Relaxed surfaces of FeNi4 (Cmmm)

Miller indices refer to the conventional cell with roughly a = 3.5 Å, b = 17.5 Å, c = 3.5 Å. A slab's termination, or an adsorbate's site, needn't be the most stable one. Unless it was free, the lattice is the bulk crystal's, which may come from another functional.

A (151) slab (12 Fe and 48 Ni atoms, net moment 71.7 μB), relaxed in r2SCAN:
60
Lattice="4.9644 0 0 1.2328 10.7227 0 0 0 24.2819" pbc="T T F"
Fe 1.236 0.715 7.097
Ni 3.72 0.716 7.115
Ni 2.47 2.878 7.122
Ni 4.971 2.876 7.121
Ni 1.235 5.018 7.118
Fe 3.718 5.034 7.106
Ni 2.462 7.18 7.145
Ni 4.95 7.159 7.126
Ni 1.216 9.305 7.114
Ni 3.723 9.294 7.114
Ni 2.477 1.438 9.106
Ni 4.963 1.438 9.108
Fe 1.236 3.597 9.085
Ni 3.719 3.591 9.113
Ni 2.48 5.712 9.098
Ni 4.954 5.733 9.113
Ni 1.226 7.86 9.127
Ni 3.712 7.876 9.119
Ni 2.471 10.013 9.095
Fe 4.952 10.007 9.078
Ni 2.481 0 11.126
Ni 1.239 2.152 11.129
Fe 3.722 2.159 11.141
Ni 2.477 4.3 11.133
Ni 4.962 4.279 11.121
Ni 1.235 6.444 11.144
Ni 3.715 6.425 11.125
Fe 2.473 8.565 11.123
Ni 4.955 8.578 11.131
Ni 1.233 10.721 11.126
Ni 2.483 2.842 13.137
Ni 1.241 4.986 13.149
Fe 4.96 7.127 13.141
Fe 1.245 0.721 13.159
Ni 3.727 0.708 13.151
Ni 4.968 2.861 13.156
Ni 3.721 5.007 13.161
Ni 2.479 7.135 13.153
Ni 1.237 9.286 13.156
Ni 3.719 9.287 13.156
Ni 2.492 1.427 15.155
Ni 4.97 1.411 15.163
Ni 1.238 3.574 15.184
Ni 3.728 3.554 15.169
Fe 2.482 5.689 15.197
Ni 4.964 5.695 15.169
Ni 1.241 7.849 15.176
Ni 3.72 7.848 15.174
Ni 2.48 9.996 15.187
Fe 4.964 10.002 15.204
Ni 1.256 2.106 17.136
Ni 3.733 2.128 17.156
Ni 2.483 4.268 17.164
Fe 4.964 4.253 17.176
Ni 1.248 6.408 17.16
Ni 3.712 6.41 17.161
Fe 2.482 8.571 17.185
Ni 4.963 8.57 17.167
Ni 3.735 10.704 17.168
Ni 6.192 10.715 17.168

A (010) slab (4 Fe and 16 Ni atoms, net moment 23.9 μB), relaxed in r2SCAN:
20
Lattice="3.508 0 0 0 3.5127 0 0 0 29.9008" pbc="T T F"
Ni 0 0 7.142
Ni 1.754 1.756 7.142
Ni 1.754 0 8.831
Fe 0 1.756 8.79
Ni 0 0 10.584
Ni 1.754 1.756 10.587
Ni 1.754 0 12.337
Fe 0 1.756 12.343
Ni 0 0 14.088
Ni 1.754 1.756 14.062
Ni 1.754 0 15.813
Ni 0 1.756 15.839
Ni 0 0 17.563
Fe 1.754 1.756 17.558
Ni 1.754 0 19.317
Ni 0 1.756 19.314
Ni 0 0 21.07
Fe 1.754 1.756 21.111
Ni 1.754 0 22.759
Ni 0 1.756 22.759

A (171) slab (12 Fe and 48 Ni atoms, net moment 72.3 μB), relaxed in r2SCAN:
60
Lattice="4.9644 0 0 -1.2528 12.3265 0 0 0 24.3676" pbc="T T F"
Ni 1.241 9.943 7.183
Ni 3.699 9.947 7.18
Ni -0.011 11.992 7.488
Fe 2.47 11.999 7.474
Ni -0.007 1.77 7.842
Ni 2.492 1.77 7.84
Fe 1.239 3.885 8.158
Ni 3.723 3.869 8.171
Ni -0.015 5.987 8.53
Ni 2.47 5.961 8.509
Ni 1.238 8.062 8.799
Ni 3.702 8.075 8.806
Fe -0.013 10.189 9.183
Ni 2.471 10.206 9.204
Ni 0 0.009 9.574
Ni 2.482 0.01 9.574
Ni 1.239 2.13 9.916
Fe 3.722 2.138 9.89
Ni 0.002 4.225 10.235
Ni 2.474 4.244 10.25
Ni 3.711 6.341 10.595
Ni 1.235 6.355 10.59
Fe 2.471 8.446 10.908
Ni -0.009 8.46 10.926
Ni 1.232 10.581 11.317
Ni 3.715 10.581 11.317
Fe 1.244 0.381 11.693
Ni 3.727 0.372 11.678
Ni 0.002 2.494 12.019
Ni 2.485 2.477 11.999
Ni 1.238 4.584 12.349
Ni 3.719 4.601 12.369
Fe -0.005 6.697 12.674
Ni 2.477 6.706 12.69
Ni 1.236 8.824 13.05
Ni 3.719 8.824 13.05
Ni -0.004 10.945 13.442
Fe 2.48 10.958 13.46
Ni 0.005 0.723 13.778
Ni 2.492 0.738 13.773
Ni 3.729 2.835 14.117
Ni 1.238 2.853 14.133
Ni 0.001 4.948 14.452
Fe 2.482 4.94 14.478
Ni 1.24 7.069 14.794
Ni 3.722 7.068 14.793
Fe 0 9.216 15.184
Ni 2.48 9.198 15.163
Ni 1.249 11.33 15.561
Ni 3.713 11.343 15.568
Ni 1.254 1.092 15.838
Ni 3.734 1.117 15.859
Fe 0 3.193 16.21
Ni 2.48 3.209 16.196
Ni 1.247 5.308 16.526
Ni 3.712 5.309 16.528
Ni -0.002 7.412 16.88
Fe 2.481 7.406 16.894
Ni 1.252 9.458 17.188
Ni 3.71 9.462 17.185

A (131) slab (10 Fe and 40 Ni atoms, net moment 59.9 μB), relaxed in r2SCAN:
50
Lattice="4.9644 0 0 -1.2461 9.5043 0 0 0 25.1146" pbc="T T F"
Ni -0.008 5.124 7.201
Ni 2.464 5.102 7.191
Fe 1.233 3.07 7.585
Ni 3.718 3.061 7.588
Ni -0.013 0.983 8.037
Ni 2.492 0.981 8.034
Fe 2.474 8.372 8.439
Ni -0.011 8.381 8.464
Ni 1.236 6.323 8.869
Ni 3.713 6.31 8.891
Ni 0.001 4.189 9.381
Ni 2.475 4.211 9.389
Ni 1.24 2.1 9.836
Fe 3.721 2.101 9.809
Ni 1.237 9.498 10.27
Ni 3.717 9.496 10.269
Fe -0.004 7.394 10.706
Ni 2.477 7.404 10.717
Ni 1.235 5.312 11.193
Ni 3.721 5.332 11.207
Ni -0.003 3.23 11.646
Ni 2.485 3.205 11.64
Fe 1.244 1.133 12.111
Ni 3.724 1.121 12.098
Ni 1.239 8.532 12.557
Ni 3.722 8.532 12.557
Ni 0.001 6.439 13.017
Fe 2.481 6.427 13.003
Ni 3.728 4.33 13.468
Ni 1.24 4.355 13.475
Ni 0.004 2.228 13.907
Ni 2.49 2.248 13.922
Ni 1.248 0.155 14.398
Fe 3.729 0.166 14.409
Ni 1.242 7.565 14.844
Ni 3.726 7.568 14.845
Fe 0.004 5.458 15.306
Ni 2.485 5.459 15.278
Ni 1.25 3.348 15.726
Ni 3.724 3.371 15.734
Ni 0.011 1.25 16.224
Ni 2.489 1.237 16.245
Fe 0.005 8.692 16.675
Ni 2.49 8.682 16.651
Ni 1.233 6.578 17.081
Ni 3.738 6.577 17.078
Ni 0.007 4.498 17.527
Fe 2.492 4.489 17.529
Ni 3.732 2.435 17.914
Ni 1.261 2.457 17.924

A (191) slab (14 Fe and 56 Ni atoms, net moment 84.2 μB), relaxed in r2SCAN:
70
Lattice="4.9644 0 0 1.2261 14.1857 0 0 0 25.785" pbc="T T F"
Ni 1.215 12.124 7.215
Ni 3.722 12.125 7.215
Ni 2.468 14.122 7.771
Fe 4.95 14.125 7.758
Ni 2.492 1.974 8.374
Ni 4.958 1.976 8.376
Ni 1.225 10.122 8.67
Ni 3.708 10.124 8.667
Fe 1.24 4.031 8.94
Ni 3.723 4.013 8.952
Fe 2.467 12.13 9.233
Ni 4.95 12.15 9.261
Ni 2.471 6.048 9.537
Ni 4.95 6.068 9.558
Ni 2.483 0.017 9.886
Ni 4.963 0.015 9.885
Ni 1.238 8.104 10.067
Ni 3.705 8.115 10.076
Ni 1.239 2.073 10.477
Fe 3.722 2.085 10.453
Fe 4.951 10.146 10.722
Ni 2.471 10.166 10.752
Ni 4.967 4.113 11.042
Ni 2.474 4.128 11.059
Ni 1.228 12.236 11.402
Ni 3.713 12.237 11.402
Ni 1.236 6.181 11.645
Ni 3.712 6.166 11.65
Fe 1.244 0.11 12.029
Ni 3.727 0.106 12.015
Fe 2.472 8.213 12.213
Ni 4.956 8.223 12.233
Ni 2.484 2.155 12.583
Ni 4.966 2.169 12.603
Ni 1.233 10.277 12.892
Ni 3.715 10.277 12.892
Ni 1.238 4.199 13.182
Ni 3.719 4.213 13.202
Ni 2.474 12.331 13.552
Fe 4.958 12.34 13.572
Ni 2.477 6.262 13.77
Fe 4.96 6.257 13.756
Ni 2.492 0.202 14.135
Ni 4.968 0.187 14.14
Ni 1.237 8.317 14.383
Ni 3.717 8.317 14.383
Ni 3.73 2.24 14.726
Ni 1.237 2.254 14.743
Ni 4.959 10.388 15.033
Fe 2.479 10.407 15.063
Fe 2.481 4.283 15.332
Ni 4.965 4.294 15.308
Ni 1.228 12.449 15.718
Ni 3.725 12.438 15.709
Ni 1.24 6.352 15.9
Ni 3.721 6.351 15.899
Ni 1.254 0.299 16.227
Ni 3.733 0.32 16.248
Ni 2.48 8.404 16.524
Fe 4.963 8.423 16.552
Fe 4.964 2.337 16.845
Ni 2.48 2.354 16.833
Ni 1.241 10.431 17.115
Ni 3.721 10.43 17.118
Ni 1.246 4.392 17.409
Ni 3.712 4.393 17.411
Fe 2.48 6.428 18.027
Ni 4.962 6.431 18.014
Ni 1.251 8.429 18.57
Ni 3.708 8.429 18.57

A (241) slab (14 Fe and 56 Ni atoms, net moment 84.7 μB), relaxed in r2SCAN with the first 26 atoms held:
70
Lattice="7.8525 0 0 -2.3591 9.2908 0 0 0 24.3242" pbc="T T F"
Fe 2.355 6.833 10.32
Ni 0.784 8.761 10.462
Fe 1.571 1.398 10.603
Ni 0 3.302 10.754
Ni 6.281 5.218 10.899
Ni 4.71 7.11 11.054
Ni 3.138 9.026 11.2
Ni 3.926 1.651 11.346
Ni 2.355 3.542 11.501
Ni 0.784 5.459 11.647
Fe -0.788 7.363 11.797
Ni 0 0 11.939
Fe 6.281 1.928 12.08
Ni 4.71 3.832 12.231
Ni 3.138 5.748 12.376
Ni 1.567 7.64 12.531
Ni 2.355 0.265 12.677
Ni 0.784 2.181 12.823
Ni -0.788 4.073 12.978
Ni 5.493 5.989 13.124
Fe 3.922 7.893 13.274
Ni 4.71 0.53 13.416
Fe 3.138 2.458 13.557
Ni 1.567 4.362 13.708
Ni -0.004 6.278 13.853
Ni -1.576 8.17 14.008
Ni 3.94 2.004 7.225
Ni 2.407 3.898 7.354
Fe 0.75 5.707 7.479
Ni -0.722 7.732 7.624
Fe -0.025 0.33 7.757
Ni 6.275 2.272 7.878
Ni 4.715 4.153 8.012
Ni 3.125 6.046 8.148
Ni 1.582 7.938 8.277
Ni 2.361 0.594 8.393
Ni 0.781 2.495 8.491
Ni -0.811 4.395 8.699
Fe 5.514 6.325 8.737
Ni 3.931 8.208 8.966
Fe 4.75 0.815 9.078
Ni 3.143 2.749 9.306
Ni 1.555 4.667 9.442
Ni -0.011 6.565 9.585
Ni -1.588 8.495 9.731
Ni 7.063 1.113 9.866
Ni 5.491 3.005 10.052
Ni 3.942 4.941 10.186
Ni 7.063 0.785 14.144
Ni 5.491 2.718 14.285
Ni 3.933 4.61 14.445
Ni 2.357 6.534 14.579
Fe 0.78 8.441 14.751
Ni 1.583 1.073 14.876
Fe -0.001 2.991 15.032
Ni 6.278 4.919 15.19
Ni 4.698 6.799 15.374
Ni 3.132 8.706 15.499
Ni 3.934 1.354 15.634
Ni 2.367 3.237 15.795
Ni 0.776 5.156 15.925
Ni -0.784 7.045 16.059
Fe 5.478 8.946 16.191
Ni 6.274 1.592 16.321
Fe 4.734 3.548 16.447
Ni 3.084 5.412 16.535
Ni 1.528 7.297 16.687
Ni -0.057 9.231 16.846
Ni 0.734 1.791 16.982
Ni -0.785 3.726 17.108

A (150) slab (10 Fe and 40 Ni atoms, net moment 60.5 μB), relaxed in r2SCAN with the first 20 atoms held:
50
Lattice="3.5127 0 0 0 12.3847 0 0 0 25.306" pbc="T T F"
Fe 1.756 1.247 10.805
Ni 1.756 3.701 10.781
Ni 1.756 6.2 10.804
Fe 1.756 8.653 10.78
Ni 1.756 11.143 10.793
Ni 0 2.477 12.038
Ni 0 4.939 12.024
Ni 0 7.42 12.028
Ni 0 9.901 12.031
Ni 0 12.381 12.035
Ni 1.756 1.217 13.258
Ni 1.756 3.716 13.281
Fe 1.756 6.169 13.257
Ni 1.756 8.659 13.27
Fe 1.756 11.148 13.282
Ni 0 2.455 14.501
Ni 0 4.936 14.504
Ni 0 7.416 14.508
Ni 0 9.897 14.512
Ni 0 12.378 14.515
Ni 0 2.49 7.177
Ni 0 4.95 7.178
Ni 0 7.418 7.19
Ni 0 9.913 7.168
Ni 0 12.38 7.173
Ni 1.756 1.242 8.319
Fe 1.756 3.727 8.284
Ni 1.756 6.188 8.291
Ni 1.756 8.658 8.298
Fe 1.756 11.138 8.265
Ni 0 2.48 9.571
Ni 0 4.959 9.58
Ni 0 7.42 9.574
Ni 0 9.9 9.561
Ni 0 12.38 9.566
Fe 1.756 3.682 15.728
Ni 1.756 11.113 15.718
Ni 1.756 1.235 15.756
Ni 1.756 6.172 15.753
Fe 1.756 8.663 15.754
Ni 0 2.434 17.031
Ni 0 4.935 17.035
Ni 0 7.407 17.037
Ni 0 9.9 17.009
Ni 0 12.342 17.008
Fe 1.756 1.168 18.113
Ni 1.756 3.679 18.102
Fe 1.756 6.182 18.131
Ni 1.756 8.651 18.122
Ni 1.756 11.136 18.131

A (241) slab (14 Fe and 56 Ni atoms, net moment 84.8 μB), relaxed in r2SCAN with the first 26 atoms held:
70
Lattice="7.8525 0 0 -2.3591 9.2908 0 0 0 24.3329" pbc="T T F"
Ni -0.788 4.073 10.325
Ni 5.493 5.989 10.471
Fe 3.922 7.893 10.621
Ni 4.71 0.53 10.762
Fe 3.138 2.458 10.904
Ni 1.567 4.362 11.054
Ni -0.004 6.278 11.2
Ni -1.576 8.17 11.355
Ni 7.065 0.795 11.501
Ni 5.493 2.711 11.647
Ni 3.922 4.603 11.802
Ni 2.351 6.519 11.948
Fe 0.779 8.423 12.098
Ni 1.567 1.06 12.239
Fe -0.004 2.988 12.381
Ni 6.277 4.892 12.531
Ni 4.706 6.809 12.677
Ni 3.134 8.7 12.832
Ni 3.922 1.325 12.978
Ni 2.351 3.241 13.124
Ni 0.779 5.133 13.279
Ni -0.792 7.049 13.425
Fe 5.489 8.953 13.575
Ni 6.277 1.59 13.716
Fe 4.706 3.518 13.858
Ni 3.134 5.422 14.008
Ni -1.558 8.556 7.199
Ni 7.113 1.136 7.348
Ni 5.541 3.06 7.501
Ni 3.982 4.936 7.647
Fe 2.308 6.793 7.769
Ni 0.782 8.774 7.88
Fe 1.576 1.408 7.996
Ni -0.007 3.312 8.142
Ni 6.293 5.214 8.271
Ni 4.698 7.109 8.39
Ni 3.123 8.993 8.54
Ni 3.921 1.646 8.682
Ni 2.357 3.554 8.795
Ni 0.775 5.44 8.997
Fe -0.755 7.34 9.09
Ni 5.485 9.268 9.3
Fe 6.279 1.903 9.436
Ni 4.704 3.816 9.598
Ni 3.123 5.737 9.733
Ni 1.561 7.631 9.886
Ni 2.352 0.271 10.042
Ni 0.79 2.186 10.172
Ni 1.566 7.335 14.13
Ni -0.008 9.234 14.307
Ni 0.79 1.853 14.445
Ni -0.782 3.788 14.586
Ni 5.514 5.679 14.751
Ni 3.929 7.593 14.872
Fe 4.708 0.217 15.037
Ni 3.127 2.155 15.211
Fe 1.537 4.025 15.445
Ni 0.018 5.967 15.483
Ni -1.569 7.868 15.684
Ni 7.065 0.458 15.797
Ni 5.477 2.423 15.921
Ni 3.932 4.31 16.056
Ni 2.341 6.199 16.179
Ni 0.783 8.104 16.327
Fe 1.59 0.749 16.464
Ni -0.071 2.607 16.549
Fe 6.332 4.614 16.704
Ni 4.645 6.482 16.824
Ni 3.092 8.324 16.973
Ni 3.944 0.967 17.119

A (191) slab (14 Fe and 56 Ni atoms, net moment 84.5 μB), relaxed in r2SCAN:
70
Lattice="4.9644 0 0 1.2261 14.1857 0 0 0 24.5727" pbc="T T F"
Fe 4.95 14.063 7.211
Ni 2.468 14.184 7.201
Ni 2.47 8.037 7.522
Ni 4.951 8.021 7.514
Ni 2.499 1.973 7.767
Ni 4.95 1.974 7.769
Ni 1.222 10.042 8.039
Ni 3.716 10.042 8.039
Fe 1.235 4.024 8.331
Ni 3.72 4.004 8.342
Fe 2.469 12.138 8.484
Ni 4.951 12.103 8.599
Ni 2.472 6.037 8.864
Ni 4.954 6.052 8.9
Ni 3.712 14.164 9.254
Ni 6.188 14.163 9.252
Ni 1.241 8.102 9.552
Ni 3.699 8.107 9.558
Ni 1.24 2.059 9.869
Fe 3.724 2.074 9.852
Ni 2.471 10.194 10.141
Fe 4.951 10.165 10.139
Ni 4.966 4.102 10.435
Ni 2.475 4.121 10.451
Ni 1.237 12.231 10.745
Ni 3.706 12.231 10.745
Ni 1.236 6.173 11.036
Ni 3.71 6.155 11.036
Fe 1.244 0.114 11.414
Ni 3.727 0.102 11.396
Fe 2.473 8.218 11.679
Ni 4.956 8.222 11.676
Ni 2.483 2.15 11.979
Ni 4.965 2.162 12.001
Ni 1.233 10.277 12.286
Ni 3.715 10.277 12.286
Ni 1.239 4.206 12.572
Ni 3.72 4.218 12.593
Ni 2.474 12.331 12.896
Fe 4.957 12.335 12.893
Ni 2.477 6.265 13.177
Fe 4.96 6.253 13.159
Ni 2.494 0.212 13.537
Ni 4.968 0.194 13.537
Ni 1.228 8.322 13.828
Ni 3.724 8.322 13.828
Ni 3.729 2.247 14.121
Ni 1.238 2.265 14.137
Fe 2.479 10.388 14.434
Ni 4.959 10.359 14.432
Fe 2.48 4.294 14.72
Ni 4.964 4.309 14.703
Ni 3.731 12.446 15.015
Ni 1.225 12.451 15.021
Ni 1.242 6.391 15.32
Ni 3.718 6.389 15.318
Ni 1.249 0.316 15.672
Ni 3.732 0.331 15.708
Ni 2.479 8.45 15.974
Fe 4.961 8.415 16.088
Fe 4.969 2.343 16.242
Ni 2.483 2.364 16.231
Ni 1.244 10.512 16.533
Ni 3.714 10.512 16.534
Ni 1.253 4.394 16.804
Ni 3.705 4.395 16.806
Ni 2.479 12.532 17.059
Ni 4.96 12.516 17.05
Ni 4.962 6.37 17.372
Fe 2.48 6.49 17.361

A (132) slab (14 Fe and 56 Ni atoms, net moment 85.1 μB), relaxed in r2SCAN with the first 26 atoms held:
70
Lattice="7.8462 0 0 -3.141 9.0564 0 0 0 24.6006" pbc="T T F"
Ni 0.782 3.975 10.398
Ni -1.573 7.567 10.552
Fe 7.06 2.114 10.71
Ni 4.705 5.669 10.854
Ni 5.491 0.204 11.009
Ni 3.137 3.796 11.163
Fe 0.782 7.351 11.307
Ni 1.568 1.898 11.465
Ni -0.786 5.49 11.619
Ni 0 0 11.767
Ni 5.491 3.566 11.914
Ni 3.137 7.159 12.069
Fe 3.923 1.706 12.226
Ni 1.568 5.261 12.371
Ni -0.786 8.852 12.525
Ni 0 3.387 12.679
Fe -2.355 6.942 12.824
Ni 6.278 1.489 12.981
Ni 3.923 5.081 13.136
Ni 1.568 8.648 13.283
Ni 2.355 3.158 13.431
Ni 0 6.75 13.585
Fe 0.786 1.297 13.743
Ni -1.568 4.852 13.887
Ni 3.923 8.444 14.042
Ni 4.709 2.979 14.196
Ni 0.778 6.685 7.234
Ni 1.558 1.177 7.347
Ni -0.748 4.807 7.496
Ni 4.704 8.382 7.644
Fe 5.438 2.978 7.77
Ni 3.126 6.492 7.922
Ni 3.917 1.009 8.029
Ni 1.56 4.605 8.167
Fe -0.804 8.159 8.251
Ni -0.022 2.712 8.426
Ni 5.486 6.278 8.549
Ni 6.262 0.86 8.721
Ni 3.905 4.416 8.864
Ni 1.58 8.02 9.032
Fe 2.383 2.537 9.129
Ni -0.001 6.092 9.361
Ni 0.775 0.631 9.508
Ni 6.256 4.208 9.662
Fe 3.911 7.771 9.796
Ni 4.694 2.316 9.947
Ni 2.347 5.895 10.118
Ni 3.132 0.402 10.265
Fe 2.357 6.534 14.354
Ni 3.144 1.079 14.503
Ni 0.788 4.676 14.655
Ni -1.561 8.244 14.788
Ni -0.762 2.751 14.927
Ni 4.713 6.324 15.083
Fe 5.503 0.871 15.256
Ni 3.14 4.413 15.428
Ni 0.767 8.005 15.584
Ni 1.586 2.565 15.723
Ni 0.006 0.696 16.026
Fe -0.817 6.15 15.967
Ni 5.49 4.235 16.174
Ni 3.117 7.799 16.321
Ni 3.921 2.35 16.458
Ni 1.574 5.914 16.552
Fe 2.378 0.454 16.719
Ni -0.041 4.031 16.807
Ni -2.418 7.669 16.937
Ni 6.238 2.192 17.102
Fe 3.995 5.724 17.237
Ni 4.731 0.28 17.394

A (132) slab (14 Fe and 56 Ni atoms, net moment 85 μB), relaxed in r2SCAN with the first 26 atoms held:
70
Lattice="7.8462 0 0 -3.141 9.0564 0 0 0 24.6075" pbc="T T F"
Ni 4.709 6.341 10.405
Fe 5.496 0.889 10.562
Ni 3.141 4.443 10.707
Ni 0.786 8.035 10.861
Ni 1.573 2.57 11.015
Fe -0.782 6.125 11.16
Ni 0.004 0.672 11.317
Ni 5.496 4.264 11.472
Ni 3.141 7.831 11.619
Ni 3.927 2.341 11.767
Ni 1.573 5.933 11.921
Fe 2.359 0.48 12.079
Ni 0.004 4.035 12.223
Ni -2.35 7.627 12.378
Ni 6.282 2.162 12.532
Fe 3.927 5.716 12.676
Ni 4.714 0.264 12.834
Ni 2.359 3.856 12.988
Ni 0.004 7.422 13.136
Ni 0.791 1.932 13.283
Ni -1.564 5.524 13.438
Fe 7.068 0.072 13.595
Ni 4.714 3.626 13.74
Ni 2.359 7.218 13.894
Ni 3.145 1.753 14.048
Fe 0.791 5.308 14.193
Ni -3.116 8.99 7.212
Ni 5.492 3.556 7.362
Ni 3.167 7.152 7.502
Fe 3.898 1.731 7.638
Ni 1.611 5.251 7.805
Ni -0.782 8.845 7.897
Ni -0.012 3.398 8.047
Fe -2.345 6.919 8.153
Ni 6.273 1.477 8.278
Ni 3.93 5.055 8.416
Ni 1.559 8.671 8.577
Ni 2.357 3.184 8.717
Ni 0.003 6.754 8.875
Fe 0.821 1.324 8.981
Ni -1.553 4.879 9.195
Ni 3.921 8.463 9.361
Ni 4.703 2.99 9.514
Fe 2.349 6.549 9.651
Ni 3.132 1.086 9.813
Ni 0.771 4.671 9.962
Ni -1.57 8.231 10.116
Ni -0.78 2.742 10.257
Ni -1.557 8.912 14.358
Ni -0.79 3.457 14.503
Ni 4.725 7.021 14.648
Ni 5.517 1.526 14.783
Ni 3.161 5.107 14.936
Fe 0.799 8.703 15.103
Ni 1.592 3.204 15.242
Ni -0.793 6.78 15.43
Ni 0.002 1.305 15.566
Fe 5.474 4.924 15.829
Ni 3.139 8.512 15.879
Ni 3.946 3.026 16.028
Ni 1.558 6.579 16.164
Ni 2.362 1.138 16.345
Ni 0.017 4.706 16.443
Fe -2.328 8.293 16.586
Ni 6.301 2.793 16.698
Ni 3.867 6.434 16.804
Ni 4.694 0.973 16.951
Fe 2.4 4.465 17.111
Ni 0.035 8.121 17.24
Ni 0.8 2.639 17.39

A (021) slab (8 Fe and 32 Ni atoms, net moment 48.2 μB), relaxed in r2SCAN with the first 14 atoms held:
40
Lattice="3.508 0 0 -1.754 9.4238 0 0 0 26.856" pbc="T T F"
Ni 1.754 2.937 11.306
Ni 0 6.847 11.627
Ni 0 1.309 11.959
Ni 1.754 5.195 12.291
Ni 0 9.106 12.613
Fe 0 3.603 12.931
Ni 1.754 7.478 13.267
Ni 1.754 1.964 13.589
Ni 0 5.874 13.911
Fe 0 0.325 14.248
Ni 1.754 4.246 14.565
Ni 0 8.157 14.887
Ni 0 2.619 15.219
Ni 1.754 6.504 15.551
Ni 0 8.744 7.221
Ni 0 3.257 7.524
Fe 1.754 7.134 7.761
Ni 1.754 1.635 8.086
Ni 0 5.544 8.378
Ni 0 0.019 8.701
Ni 1.754 3.932 9.002
Ni 0 7.789 9.369
Fe 0 2.28 9.661
Ni 1.754 6.158 10.01
Ni 1.754 0.653 10.351
Ni 0 4.559 10.654
Fe 1.754 8.442 10.983
Ni 1.754 0.989 15.876
Fe 0 4.909 16.209
Ni 1.754 8.792 16.507
Ni 1.754 3.295 16.845
Ni 0 7.177 17.162
Fe 0 1.642 17.507
Ni 1.754 5.536 17.887
Ni 0 9.412 18.159
Ni 0 3.911 18.456
Ni 1.754 7.813 18.777
Ni 1.754 2.248 19.037
Fe 0 6.303 19.344
Ni 0 0.639 19.635
